Relaxed point defects in YSc3O6 (P21/m)

Each is one defect in a periodic cell, named by the atoms that it adds and removes. Nearby atoms may have rearranged, and its site needn't be the most stable one. Unless it was free, the lattice is the bulk crystal's, which may come from another functional.

N in place of one O atom (NO47Sc24Y8, charge -1), loosely relaxed in r2SCAN:
80
Lattice="-5.9269 0 -8.359 8.6502 -6.3667 0.001 -8.6502 -6.3667 -0.001" pbc="T T T"
Sc -8.756 -8.762 -8.282
Sc -8.754 -5.567 -8.286
Sc -0.091 -5.569 -8.269
Sc -8.756 -2.383 -8.283
O -7.069 -10.352 -7.991
O -7.101 -7.186 -7.989
O 1.578 -7.163 -7.993
O -7.099 -3.961 -7.987
O -2.174 -8.765 -7.501
O -10.838 -5.57 -7.517
O -2.144 -5.572 -7.459
O -2.173 -2.375 -7.5
Y -5.946 -5.575 -6.787
Y -5.975 -8.763 -6.739
Y 2.682 -5.579 -6.724
Y -5.978 -2.389 -6.738
O -4.153 -10.349 -6.441
O -4.147 -7.179 -6.406
O -4.146 -3.958 -6.402
O -4.152 -0.794 -6.442
O -8.406 -8.762 -6.207
O 0.242 -8.746 -6.207
O -8.431 -5.571 -6.216
O 0.279 -5.571 -6.201
Sc -2.919 -11.939 -5.6
Sc -2.918 -8.75 -5.604
Sc -2.929 -5.572 -5.582
Sc -2.914 -2.391 -5.601
O -6.374 -10.337 -4.962
O -6.384 -7.164 -4.968
O 2.278 -7.168 -4.96
O -6.383 -3.976 -4.966
Sc -8.493 -7.16 -4.941
Sc 0.168 -7.159 -4.922
Sc -8.493 -3.978 -4.942
Sc 0.165 -3.981 -4.923
O -1.92 -10.35 -4.667
O -10.568 -7.158 -4.667
O -1.908 -7.161 -4.662
O -1.909 -3.984 -4.661
O -4.008 -8.744 -3.702
O -4.01 -5.57 -3.683
O 4.636 -5.569 -3.704
O -4.007 -2.399 -3.699
O 0.449 -8.764 -3.414
Sc 2.567 -8.769 -3.438
Sc -6.082 -8.743 -3.441
O -8.206 -5.572 -3.415
Sc -6.089 -5.574 -3.45
O 0.457 -5.572 -3.418
Sc 2.563 -5.574 -3.395
O 0.45 -2.38 -3.415
Sc -3.023 -10.341 -2.762
Sc -2.991 -7.168 -2.766
Sc -2.987 -3.977 -2.764
Sc -3.025 -0.799 -2.764
O -6.192 -7.152 -2.16
O 2.522 -7.201 -2.179
O -6.192 -3.993 -2.161
O 2.52 -3.941 -2.178
O -1.78 -11.938 -1.927
O -1.795 -8.769 -1.925
O -1.78 -5.575 -1.92
O -1.797 -2.37 -1.927
Y 0.028 -10.332 -1.634
Y -8.622 -7.166 -1.634
Y 0.062 -7.143 -1.601
Y 0.056 -3.987 -1.602
O -3.751 -10.361 -0.853
O -3.757 -7.164 -0.864
O 4.901 -7.148 -0.851
O -3.76 -3.978 -0.867
O 1.137 -8.77 -0.365
O -7.527 -5.568 -0.374
N 1.19 -5.566 -0.385
O 1.138 -2.367 -0.365
Sc 2.805 -10.335 -0.084
Sc -5.844 -7.174 -0.086
Sc 2.782 -7.124 -0.075
Sc 2.784 -4.02 -0.072

N in place of one O atom (NO47Sc24Y8, charge +1), loosely relaxed in r2SCAN:
80
Lattice="-5.9269 0 -8.359 8.6502 -6.3667 0.001 -8.6502 -6.3667 -0.001" pbc="T T T"
Sc -8.728 -8.777 -8.296
Sc -8.744 -5.569 -8.258
Sc -8.729 -2.363 -8.297
Sc -0.153 -5.569 -8.115
O -7.069 -10.383 -7.998
O -7.078 -7.171 -7.971
O 1.585 -7.133 -7.995
O -7.077 -3.976 -7.971
O -2.159 -8.704 -7.524
O -10.806 -5.57 -7.485
O -2.178 -5.57 -7.464
O -2.158 -2.436 -7.523
Y -5.982 -8.758 -6.71
Y -5.993 -5.576 -6.701
Y 2.703 -5.576 -6.723
Y -5.981 -2.394 -6.71
O -4.148 -10.331 -6.444
O -4.184 -7.153 -6.41
O -4.183 -3.988 -6.41
O -4.147 -0.808 -6.444
O -8.393 -8.788 -6.21
O 0.254 -8.718 -6.209
O -8.402 -5.571 -6.183
O 0.264 -5.57 -6.138
Sc -2.931 -11.937 -5.592
Sc -2.935 -8.721 -5.62
Sc -2.951 -5.57 -5.563
Sc -2.935 -2.421 -5.62
O -6.363 -10.339 -4.936
Sc -8.543 -7.19 -4.942
Sc 0.16 -7.163 -4.882
O 2.288 -7.167 -4.935
O -6.433 -7.113 -4.891
O -6.433 -4.026 -4.893
Sc 0.161 -3.975 -4.882
Sc -8.543 -3.95 -4.944
O -1.95 -10.304 -4.715
O -10.601 -7.205 -4.715
O -1.929 -7.147 -4.651
O -1.929 -3.994 -4.651
O -4.01 -8.746 -3.686
O -4.051 -5.57 -3.653
O 4.685 -5.57 -3.663
O -4.01 -2.394 -3.686
Sc -6.092 -8.76 -3.414
Sc 2.558 -8.75 -3.414
O 0.454 -8.72 -3.383
Sc -6.073 -5.572 -3.386
O 0.469 -5.571 -3.361
Sc 2.594 -5.572 -3.41
O 0.455 -2.423 -3.382
N -8.627 -5.57 -3.273
Sc -2.979 -10.283 -2.833
Sc -2.978 -0.857 -2.833
Sc -2.998 -7.155 -2.744
Sc -2.998 -3.986 -2.744
O -1.285 -11.935 -2.443
O -6.197 -7.166 -2.127
O 2.5 -7.164 -2.133
O -6.196 -3.975 -2.128
O 2.499 -3.977 -2.133
O -1.772 -8.733 -1.923
O -1.783 -5.571 -1.906
O -1.772 -2.409 -1.924
Y 0.116 -10.278 -1.569
Y -8.534 -7.219 -1.568
Y 0.033 -7.138 -1.606
Y 0.034 -3.994 -1.606
O -3.638 -10.433 -0.897
O 5.014 -7.073 -0.895
O -3.751 -7.171 -0.841
O -3.751 -3.97 -0.841
O 1.163 -8.703 -0.328
O -7.469 -5.567 -0.337
O 1.151 -5.568 -0.346
O 1.163 -2.431 -0.329
Sc 2.847 -10.344 -0.055
Sc -5.801 -7.165 -0.056
Sc 2.794 -7.148 -0.075
Sc 2.794 -3.994 -0.075

N in place of one O atom (NO47Sc24Y8, charge +3, atomic moments summing to 1.5 μB), loosely relaxed in r2SCAN:
80
Lattice="-5.9269 0 -8.359 8.6502 -6.3667 0.001 -8.6502 -6.3667 -0.001" pbc="T T T"
Sc -8.781 -8.724 -8.269
Sc -0.092 -5.579 -8.272
Sc -8.779 -2.431 -8.27
O -7.052 -10.347 -7.98
O 1.597 -7.185 -7.979
O -7.046 -7.098 -7.972
O -7.044 -4.063 -7.971
O -2.178 -8.789 -7.523
O -2.155 -5.578 -7.498
O -2.179 -2.366 -7.522
N -10.116 -5.563 -6.877
Y 2.685 -5.585 -6.753
Y -5.977 -8.76 -6.729
Y -5.766 -5.587 -6.729
Y -5.979 -2.405 -6.728
O -4.077 -10.425 -6.476
O -4.076 -0.729 -6.476
O -4.117 -7.185 -6.442
O -4.121 -3.972 -6.444
O -8.958 -5.581 -6.344
O 0.229 -8.788 -6.203
O -8.42 -8.737 -6.205
O 0.249 -5.579 -6.213
Sc -2.897 -8.776 -5.604
Sc -2.847 -5.578 -5.579
Sc -2.897 -2.381 -5.604
Sc -3.118 -11.945 -5.352
O -6.356 -10.344 -4.976
Sc 0.168 -7.153 -4.959
O 2.294 -7.178 -4.975
O -6.444 -7.114 -5.018
O -6.443 -4.041 -5.018
Sc 0.17 -4.004 -4.958
Sc -8.525 -7.275 -4.812
Sc -8.525 -3.883 -4.811
O -1.905 -7.188 -4.654
O -1.904 -3.968 -4.655
O -1.943 -10.363 -4.604
O -10.593 -7.161 -4.607
O -4.016 -8.763 -3.706
O -4.018 -5.578 -3.726
O -4.016 -2.392 -3.707
O 4.612 -5.578 -3.575
Sc -6.068 -8.778 -3.451
Sc 2.582 -8.751 -3.451
Sc -6.108 -5.58 -3.461
O 0.433 -8.773 -3.411
O -8.234 -5.579 -3.449
O 0.468 -5.58 -3.429
Sc 2.539 -5.58 -3.41
O 0.433 -2.384 -3.411
Sc -3.039 -7.183 -2.807
Sc -3.039 -3.974 -2.81
Sc -3.007 -10.32 -2.705
Sc -3.006 -0.836 -2.705
O -6.205 -7.185 -2.193
O 2.461 -7.196 -2.159
O -6.203 -3.973 -2.193
O 2.461 -3.963 -2.159
O -1.712 -5.58 -2.029
O -1.771 -11.944 -1.881
O -1.792 -8.731 -1.892
O -1.791 -2.427 -1.893
Y 0.084 -7.178 -1.663
Y 0.085 -3.974 -1.664
Y 0.007 -10.358 -1.609
Y -8.646 -7.157 -1.611
O -3.753 -10.334 -0.824
O 4.897 -7.19 -0.824
O -3.784 -7.065 -0.82
O -3.781 -4.092 -0.823
O 1.162 -8.788 -0.366
O -7.414 -5.576 -0.369
O 1.197 -5.575 -0.395
O 1.161 -2.366 -0.366
Sc 2.736 -10.259 -0.153
Sc -5.916 -7.265 -0.152
Sc -2.497 -5.578 -0.21
Sc 2.845 -7.154 -0.078
Sc 2.844 -4.003 -0.077

N in place of one O atom (NO47Sc24Y8, atomic moments summing to 0.7 μB), loosely relaxed in r2SCAN:
80
Lattice="-5.9269 0 -8.359 8.6502 -6.3667 0.001 -8.6502 -6.3667 -0.001" pbc="T T T"
Sc -8.741 -8.764 -8.292
Sc -8.746 -5.573 -8.288
Sc -0.085 -5.574 -8.266
Sc -8.742 -2.384 -8.292
O -7.065 -10.361 -7.991
O -7.068 -7.173 -7.995
O 1.585 -7.162 -7.989
O -7.067 -3.982 -7.994
O -2.172 -8.746 -7.505
O -10.822 -5.574 -7.501
O -2.172 -5.574 -7.496
O -2.172 -2.402 -7.505
Y -5.972 -8.762 -6.73
Y -5.973 -5.581 -6.729
Y 2.689 -5.58 -6.728
Y -5.971 -2.397 -6.729
O -4.153 -10.343 -6.443
O -4.162 -7.161 -6.434
O -4.162 -3.987 -6.434
O -4.152 -0.804 -6.442
O -8.389 -8.785 -6.227
O 0.261 -8.729 -6.226
O -8.394 -5.574 -6.228
O 0.256 -5.574 -6.208
Sc -2.931 -11.941 -5.598
Sc -2.934 -8.75 -5.6
Sc -2.93 -5.574 -5.596
Sc -2.933 -2.4 -5.6
O -6.372 -10.349 -4.955
Sc -8.512 -7.181 -4.963
O 2.278 -7.163 -4.954
Sc -8.513 -3.965 -4.963
Sc 0.159 -7.162 -4.927
O -6.395 -7.147 -4.94
O -6.395 -4 -4.941
Sc 0.16 -3.984 -4.926
O -1.927 -10.34 -4.688
O -10.578 -7.176 -4.689
O -1.922 -7.161 -4.668
O -1.922 -3.988 -4.667
O -4.01 -8.759 -3.692
O -4.024 -5.574 -3.681
O 4.649 -5.574 -3.693
O -4.01 -2.389 -3.692
Sc -6.09 -8.764 -3.428
Sc 2.56 -8.755 -3.427
O 0.451 -8.735 -3.408
N -8.299 -5.574 -3.382
Sc -6.068 -5.576 -3.418
O 0.455 -5.575 -3.4
Sc 2.572 -5.575 -3.427
O 0.451 -2.415 -3.407
Sc -2.988 -10.344 -2.778
Sc -3.003 -7.169 -2.764
Sc -3.003 -3.98 -2.764
Sc -2.988 -0.805 -2.778
O -6.182 -7.17 -2.148
O 2.477 -7.165 -2.149
O -6.182 -3.979 -2.148
O 2.476 -3.984 -2.149
O -1.711 -11.941 -1.981
O -1.778 -8.751 -1.925
O -1.778 -5.575 -1.922
O -1.778 -2.399 -1.925
Y 0.056 -10.324 -1.608
Y -8.595 -7.18 -1.608
Y 0.041 -7.158 -1.631
Y 0.041 -3.981 -1.631
O -3.732 -10.367 -0.867
O -3.754 -7.169 -0.858
O 4.918 -7.148 -0.866
O -3.754 -3.98 -0.858
O 1.153 -8.737 -0.356
O 1.142 -5.571 -0.368
O 1.153 -2.406 -0.356
O -7.487 -5.571 -0.349
Sc 2.82 -10.348 -0.073
Sc -5.83 -7.168 -0.073
Sc 2.815 -7.163 -0.08
Sc 2.815 -3.987 -0.08

N in place of one O atom (NO47Sc24Y8, charge +2, atomic moments summing to 0.7 μB), loosely relaxed in r2SCAN:
80
Lattice="-5.9269 0 -8.359 8.6502 -6.3667 0.001 -8.6502 -6.3667 -0.001" pbc="T T T"
Sc -8.77 -8.727 -8.279
Sc -0.083 -5.57 -8.273
Sc -8.768 -2.414 -8.28
O -7.039 -10.348 -7.984
O 1.609 -7.168 -7.984
O -7.055 -7.113 -7.98
O -7.055 -4.033 -7.98
O -2.176 -8.771 -7.515
O -2.161 -5.571 -7.5
O -2.177 -2.37 -7.515
N -10.171 -5.569 -6.952
Y -5.819 -5.577 -6.751
Y -5.976 -8.75 -6.736
Y 2.707 -5.577 -6.745
Y -5.978 -2.403 -6.736
O -4.084 -10.402 -6.468
O -4.083 -0.739 -6.468
O -4.132 -7.168 -6.446
O -4.133 -3.974 -6.446
O -8.937 -5.571 -6.324
O 0.238 -8.767 -6.21
O -8.411 -8.742 -6.212
O 0.261 -5.571 -6.213
Sc -2.906 -8.76 -5.597
Sc -2.864 -5.571 -5.583
Sc -2.906 -2.383 -5.596
Sc -3.044 -11.938 -5.41
O -6.356 -10.337 -4.973
O 2.294 -7.17 -4.972
O -6.443 -7.103 -5.02
Sc 0.169 -7.149 -4.953
O -6.442 -4.036 -5.019
Sc 0.169 -3.991 -4.953
Sc -8.537 -7.231 -4.861
Sc -8.537 -3.91 -4.861
O -1.902 -7.173 -4.666
O -1.902 -3.971 -4.666
O -1.943 -10.326 -4.592
O -10.593 -7.184 -4.594
O -4.022 -8.747 -3.704
O -4.022 -5.571 -3.724
O -4.022 -2.394 -3.705
O 4.623 -5.57 -3.587
Sc -6.112 -5.573 -3.466
Sc -6.08 -8.764 -3.447
O 0.431 -8.772 -3.423
Sc 2.57 -8.748 -3.446
O -8.231 -5.571 -3.44
O 0.462 -5.572 -3.419
Sc 2.551 -5.573 -3.41
O 0.432 -2.371 -3.423
Sc -3.022 -7.163 -2.797
Sc -3.022 -3.978 -2.798
Sc -3.01 -10.319 -2.719
Sc -3.01 -0.823 -2.72
O -6.209 -7.172 -2.188
O 2.463 -7.186 -2.16
O -6.207 -3.971 -2.187
O 2.463 -3.957 -2.16
O -1.744 -5.571 -1.987
O -1.767 -11.938 -1.885
O -1.779 -8.731 -1.895
O -1.78 -2.41 -1.897
Y 0.06 -7.165 -1.653
Y 0.061 -3.968 -1.651
Y 0.026 -10.348 -1.625
Y -8.625 -7.152 -1.626
O -3.792 -7.115 -0.867
O -3.791 -4.026 -0.868
O -3.75 -10.334 -0.826
O 4.9 -7.175 -0.825
O 1.168 -8.778 -0.366
O -7.398 -5.568 -0.358
O 1.183 -5.568 -0.393
O 1.169 -2.359 -0.366
Sc 2.774 -10.272 -0.139
Sc -5.879 -7.238 -0.139
Sc 2.836 -7.151 -0.081
Sc -2.636 -5.57 -0.093
Sc 2.835 -3.993 -0.08
